Relaxed structures from a DFT study of these cases, among others:
- the vacancy left by removing a top Al atom (originally bonded to 4 F and 2 O) and 3 F on amorphous AlOF
- gaseous AlCl3
- the reaction AlCl2* + F* + SiCl4(g) → AlCl3* + SiFCl3(g) at a top Al atom (originally bonded to 4 F and 2 O) on amorphous AlOF
- the reaction Al* + 3 F* + 3 SiCl4(g) → Al vacancy + AlCl3(g) + 3 SiFCl3(g) at a top Al atom (originally bonded to 4 F and 2 O) on amorphous AlOF
- a top Al atom (originally bonded to 4 F and 2 O) carrying 2 Cl (the surface has 2 F fewer) on amorphous AlOF
- a top Al atom (originally bonded to 4 F and 2 O) carrying 3 Cl (the surface has 3 F fewer) on amorphous AlOF
- the reaction AlCl2* + F* + HCl(g) → AlCl3* + HF(g) at a top Al atom (originally bonded to 4 F and 2 O) on amorphous AlOF
- the reaction AlCl3* → Al vacancy + AlCl3(g) at a top Al atom (originally bonded to 4 F and 2 O) on amorphous AlOF

They can include metastable forms and reference structures, such as a clean host or a free molecule. Learned potentials proposed many of the starting structures, and made any amorphous part.

A slab (Al36Cl3F33O36), relaxed in r2SCAN+rVV10 with the first 50 atoms held:
108
Lattice="11.8 0 0 0 11.8 0 0 0 30" pbc="T T F"
F 10.697 7.894 6
F 9.956 0.698 6.312
F 0.081 10.541 6.388
F 7.578 2.884 6.626
F 10.168 3.12 6.922
Al 11.182 9.065 7.038
F 0.736 4.896 7.112
F 4.406 11.67 7.09
F 0.494 1.266 7.216
F 5.581 4.692 7.21
Al 8.903 1.732 7.39
Al 10.992 11.716 7.613
F 3.149 5.864 7.743
O 7.801 0.434 7.751
O 10.007 10.14 7.834
Al 11.315 3.894 7.93
F 7.989 8.231 7.868
F 2.638 10.022 7.952
Al 6.657 3.512 8.078
O 0.449 8.503 8.326
O 5.63 2.116 8.474
Al 1.987 4.706 8.517
Al 3.735 11.307 8.586
O 10.121 1.186 8.706
Al 4.669 5.369 8.722
Al 6.506 0.613 8.793
F 8.25 3.054 8.789
O 0.904 3.211 8.783
F 10.396 4.955 8.819
Al 1.187 1.349 8.881
O 0.516 11.398 8.9
O 2.969 1.115 9.017
O 3.532 3.892 8.958
O 5.281 7.063 9.12
Al 8.951 9.459 9.069
Al 6.886 7.761 9.151
Al 1.305 9.852 9.228
F 1.041 6.029 9.378
O 5.343 11.234 9.398
Al 4.187 2.355 9.492
O 6.14 4.533 9.494
Al 11.675 7.544 9.806
O 9.956 8.141 9.762
O 7.263 9.385 9.835
O 7.86 6.577 10.014
F 2.766 10.49 10.148
Al 9.255 0.782 10.188
F 3.42 5.972 10.242
F 9.342 10.8 10.253
O 7.462 0.971 10.381
F 0.799 1.429 10.605
O 0.737 8.897 10.705
Al 5.924 10.295 10.816
Al 6.985 5.265 10.912
Al 4.43 7.234 10.893
O 4.881 8.917 10.993
O 4.969 2.055 11.076
O 10.994 6.399 11.124
Al 9.273 7.077 11.065
Al 6.711 2.112 11.529
F 2.449 3.455 11.497
O 10.057 1.23 11.6
F 0.037 3.505 11.656
O 7.54 3.677 11.715
O 5.577 6.067 11.709
O 4.699 11.168 11.992
F 2.673 1.117 12.116
Al 1.155 2.146 12.147
Al 11.694 5.186 12.142
O 3.192 7.806 12.189
Al 3.721 9.623 12.259
O 8.241 5.949 12.388
O 9.164 8.242 12.408
Al 0.612 9.389 12.381
F 6.93 9.936 12.356
Al 4.51 1.059 12.609
O 2.087 10.265 12.833
Al 10.56 0.304 12.93
O 1.436 5.444 12.883
O 10.958 10.283 12.877
F 10.307 4.7 13.047
O 6.358 1.291 13.07
Al 2.837 4.177 13.096
O 0.453 0.855 13.211
Al 8.49 4.336 13.159
F 0.677 7.888 13.231
F 4.071 2.898 13.35
Al 9.267 9.776 13.313
Al 5.413 6.054 13.464
Al 2.356 6.894 13.458
O 8.945 11.525 13.633
F 1.616 3.027 13.708
O 3.742 5.583 13.662
Al 8.212 7.332 13.708
F 4.653 9.342 13.826
O 6.375 7.47 13.873
Al 1.864 11.697 13.881
Al 6.425 9.286 14.004
F 3.544 0.466 14.145
Al 7.46 0.568 14.287
Cl 9.153 2.574 14.298
Cl 6.499 4.428 14.476
O 8.152 9.028 14.465
F 6.403 10.922 14.637
F 2.486 7.52 14.989
Cl 9.215 6.173 15.223
F 1.327 11.235 15.367
F 7.364 1.073 15.858

A slab (Al36Cl3F33O36), relaxed in r2SCAN+rVV10 with the first 50 atoms held:
108
Lattice="11.8 0 0 0 11.8 0 0 0 30" pbc="T T F"
F 10.697 7.894 6
F 9.956 0.698 6.312
F 0.081 10.541 6.388
F 7.578 2.884 6.626
F 10.168 3.12 6.922
Al 11.182 9.065 7.038
F 0.736 4.896 7.112
F 4.406 11.67 7.09
F 0.494 1.266 7.216
F 5.581 4.692 7.21
Al 8.903 1.732 7.39
Al 10.992 11.716 7.613
F 3.149 5.864 7.743
O 7.801 0.434 7.751
O 10.007 10.14 7.834
Al 11.315 3.894 7.93
F 7.989 8.231 7.868
F 2.638 10.022 7.952
Al 6.657 3.512 8.078
O 0.449 8.503 8.326
O 5.63 2.116 8.474
Al 1.987 4.706 8.517
Al 3.735 11.307 8.586
O 10.121 1.186 8.706
Al 4.669 5.369 8.722
Al 6.506 0.613 8.793
F 8.25 3.054 8.789
O 0.904 3.211 8.783
F 10.396 4.955 8.819
Al 1.187 1.349 8.881
O 0.516 11.398 8.9
O 2.969 1.115 9.017
O 3.532 3.892 8.958
O 5.281 7.063 9.12
Al 8.951 9.459 9.069
Al 6.886 7.761 9.151
Al 1.305 9.852 9.228
F 1.041 6.029 9.378
O 5.343 11.234 9.398
Al 4.187 2.355 9.492
O 6.14 4.533 9.494
Al 11.675 7.544 9.806
O 9.956 8.141 9.762
O 7.263 9.385 9.835
O 7.86 6.577 10.014
F 2.766 10.49 10.148
Al 9.255 0.782 10.188
F 3.42 5.972 10.242
F 9.342 10.8 10.253
O 7.462 0.971 10.381
F 0.759 1.411 10.594
O 0.768 8.865 10.696
Al 6.973 5.274 10.937
Al 4.45 7.244 10.916
Al 6 10.332 10.86
Al 9.253 7.068 11.044
O 4.946 2.07 11.064
O 5.019 8.899 11.136
O 10.946 6.366 11.157
Al 6.682 2.145 11.472
F 2.406 3.449 11.493
O 10.018 1.226 11.635
F 0.01 3.459 11.659
O 5.552 6.052 11.74
O 7.513 3.676 11.76
F 2.679 1.104 12.05
O 4.734 11.17 12.021
Al 1.155 2.107 12.131
Al 11.586 5.118 12.181
F 7.344 10.457 12.155
O 3.243 7.8 12.25
O 9.007 8.239 12.329
O 8.16 5.943 12.391
Al 0.604 9.38 12.36
Al 3.827 9.602 12.385
Al 4.474 1.065 12.578
O 10.876 10.217 12.713
Al 10.618 0.205 12.863
O 1.338 5.414 12.909
O 2.106 10.219 12.868
O 6.324 1.334 13.02
F 10.173 4.464 13.03
Al 2.763 4.159 13.097
Al 8.996 9.84 13.078
O 0.476 0.786 13.184
F 0.662 7.875 13.204
F 4.014 2.878 13.334
Al 8.355 4.379 13.264
Al 5.31 6.067 13.492
Al 2.292 6.878 13.454
Al 8.053 7.386 13.635
F 1.57 2.979 13.703
O 3.651 5.556 13.663
O 9.062 11.55 13.681
Al 1.862 11.64 13.913
Al 7.532 0.539 13.985
O 6.272 7.417 14.021
F 4.752 9.484 13.962
F 3.511 0.477 14.129
O 8.04 9.069 14.383
Cl 6.34 4.393 14.485
Cl 8.738 2.45 14.615
Al 6.301 9.124 14.818
F 6.61 11.193 14.87
F 2.425 7.5 14.988
Cl 9.092 6.081 15.101
F 1.3 11.235 15.403
F 5.927 9.007 16.41

A slab (Al36Cl3F33O36), relaxed in r2SCAN+rVV10 with the first 50 atoms held:
108
Lattice="11.8 0 0 0 11.8 0 0 0 30" pbc="T T F"
F 10.697 7.894 6
F 9.956 0.698 6.312
F 0.081 10.541 6.388
F 7.578 2.884 6.626
F 10.168 3.12 6.922
Al 11.182 9.065 7.038
F 0.736 4.896 7.112
F 4.406 11.67 7.09
F 0.494 1.266 7.216
F 5.581 4.692 7.21
Al 8.903 1.732 7.39
Al 10.992 11.716 7.613
F 3.149 5.864 7.743
O 7.801 0.434 7.751
O 10.007 10.14 7.834
Al 11.315 3.894 7.93
F 7.989 8.231 7.868
F 2.638 10.022 7.952
Al 6.657 3.512 8.078
O 0.449 8.503 8.326
O 5.63 2.116 8.474
Al 1.987 4.706 8.517
Al 3.735 11.307 8.586
O 10.121 1.186 8.706
Al 4.669 5.369 8.722
Al 6.506 0.613 8.793
F 8.25 3.054 8.789
O 0.904 3.211 8.783
F 10.396 4.955 8.819
Al 1.187 1.349 8.881
O 0.516 11.398 8.9
O 2.969 1.115 9.017
O 3.532 3.892 8.958
O 5.281 7.063 9.12
Al 8.951 9.459 9.069
Al 6.886 7.761 9.151
Al 1.305 9.852 9.228
F 1.041 6.029 9.378
O 5.343 11.234 9.398
Al 4.187 2.355 9.492
O 6.14 4.533 9.494
Al 11.675 7.544 9.806
O 9.956 8.141 9.762
O 7.263 9.385 9.835
O 7.86 6.577 10.014
F 2.766 10.49 10.148
Al 9.255 0.782 10.188
F 3.42 5.972 10.242
F 9.342 10.8 10.253
O 7.462 0.971 10.381
F 0.763 1.404 10.593
O 0.769 8.87 10.704
Al 5.942 10.314 10.822
Al 6.992 5.257 10.931
Al 4.461 7.214 10.932
O 4.946 2.056 11.06
O 10.986 6.378 11.127
Al 9.273 7.053 11.05
O 5.022 8.87 11.143
Al 6.68 2.14 11.482
F 2.439 3.42 11.483
O 10.048 1.161 11.631
F 0.039 3.457 11.642
O 7.533 3.659 11.716
O 5.571 6.023 11.743
F 2.675 1.082 12.041
O 4.698 11.14 12.031
Al 1.154 2.091 12.135
Al 11.664 5.135 12.134
O 3.241 7.772 12.246
F 7.178 10.574 12.176
O 8.208 5.905 12.38
O 9.119 8.199 12.398
Al 0.705 9.321 12.389
Al 3.848 9.557 12.423
Al 4.451 1.051 12.57
Al 10.617 0.194 12.906
O 1.411 5.392 12.876
O 2.157 10.191 12.905
O 11.033 10.172 12.903
O 6.316 1.263 12.998
F 10.268 4.586 13.001
Al 2.804 4.128 13.086
O 0.486 0.772 13.194
Al 8.458 4.292 13.219
F 0.701 7.815 13.22
F 4.044 2.839 13.329
Al 9.352 9.639 13.379
Al 5.381 5.978 13.504
Al 2.353 6.831 13.472
Al 7.345 11.776 13.527
O 9.055 11.396 13.644
F 1.597 2.964 13.695
O 3.707 5.513 13.675
Al 8.12 7.289 13.664
Al 1.86 11.619 13.933
O 6.34 7.344 14.012
F 4.756 9.334 13.967
F 3.501 0.47 14.136
Cl 8.989 2.479 14.368
Cl 6.427 4.316 14.471
O 8.129 8.96 14.47
F 6.506 10.911 14.748
Al 6.336 8.998 14.852
F 2.466 7.46 15.002
Cl 9.169 6.069 15.143
F 1.291 11.199 15.416
F 5.943 8.837 16.434

A slab (Al36Cl3F33O36), relaxed in r2SCAN+rVV10 with the first 50 atoms held:
108
Lattice="11.8 0 0 0 11.8 0 0 0 30" pbc="T T F"
F 10.697 7.894 6
F 9.956 0.698 6.312
F 0.081 10.541 6.388
F 7.578 2.884 6.626
F 10.168 3.12 6.922
Al 11.182 9.065 7.038
F 0.736 4.896 7.112
F 4.406 11.67 7.09
F 0.494 1.266 7.216
F 5.581 4.692 7.21
Al 8.903 1.732 7.39
Al 10.992 11.716 7.613
F 3.149 5.864 7.743
O 7.801 0.434 7.751
O 10.007 10.14 7.834
Al 11.315 3.894 7.93
F 7.989 8.231 7.868
F 2.638 10.022 7.952
Al 6.657 3.512 8.078
O 0.449 8.503 8.326
O 5.63 2.116 8.474
Al 1.987 4.706 8.517
Al 3.735 11.307 8.586
O 10.121 1.186 8.706
Al 4.669 5.369 8.722
Al 6.506 0.613 8.793
F 8.25 3.054 8.789
O 0.904 3.211 8.783
F 10.396 4.955 8.819
Al 1.187 1.349 8.881
O 0.516 11.398 8.9
O 2.969 1.115 9.017
O 3.532 3.892 8.958
O 5.281 7.063 9.12
Al 8.951 9.459 9.069
Al 6.886 7.761 9.151
Al 1.305 9.852 9.228
F 1.041 6.029 9.378
O 5.343 11.234 9.398
Al 4.187 2.355 9.492
O 6.14 4.533 9.494
Al 11.675 7.544 9.806
O 9.956 8.141 9.762
O 7.263 9.385 9.835
O 7.86 6.577 10.014
F 2.766 10.49 10.148
Al 9.255 0.782 10.188
F 3.42 5.972 10.242
F 9.342 10.8 10.253
O 7.462 0.971 10.381
F 0.762 1.4 10.594
O 0.749 8.876 10.702
Al 6.975 5.268 10.929
Al 4.454 7.248 10.905
Al 5.995 10.331 10.856
O 4.934 2.055 11.058
Al 9.251 7.074 11.063
O 5.012 8.902 11.121
O 10.949 6.375 11.169
Al 6.664 2.124 11.479
F 2.475 3.43 11.476
F 0.088 3.533 11.503
O 10.011 1.248 11.634
O 5.56 6.061 11.714
O 7.43 3.677 11.825
O 4.718 11.16 12.008
F 2.667 1.101 12.066
Al 1.155 2.137 12.11
Al 11.692 5.152 12.146
F 7.348 10.452 12.148
O 3.256 7.802 12.248
O 8.194 5.939 12.419
O 9.006 8.254 12.352
Al 0.572 9.389 12.371
Al 3.81 9.605 12.372
Al 4.467 1.048 12.572
O 10.844 10.249 12.739
O 1.457 5.44 12.825
Al 10.596 0.243 12.881
O 2.082 10.23 12.854
O 6.293 1.283 12.997
Al 2.834 4.163 13.072
Al 8.959 9.884 13.086
O 0.46 0.828 13.179
F 0.668 7.877 13.207
F 4.07 2.887 13.345
Al 8.075 4.42 13.4
Al 5.347 6.061 13.464
Al 2.344 6.883 13.463
Al 8.016 7.42 13.64
F 1.594 3.017 13.663
Cl 10.391 4.159 13.654
O 3.716 5.542 13.708
O 9.017 11.628 13.705
Al 1.851 11.664 13.888
F 6.363 4.711 13.977
O 6.229 7.458 13.974
F 4.698 9.501 13.966
F 3.509 0.478 14.127
Al 7.459 0.561 14.065
O 8.008 9.099 14.386
Al 6.257 9.149 14.813
F 6.536 11.157 14.88
Cl 8.078 2.52 14.999
F 2.425 7.486 15.003
Cl 8.603 6.046 15.291
F 1.283 11.253 15.376
F 5.887 8.973 16.401
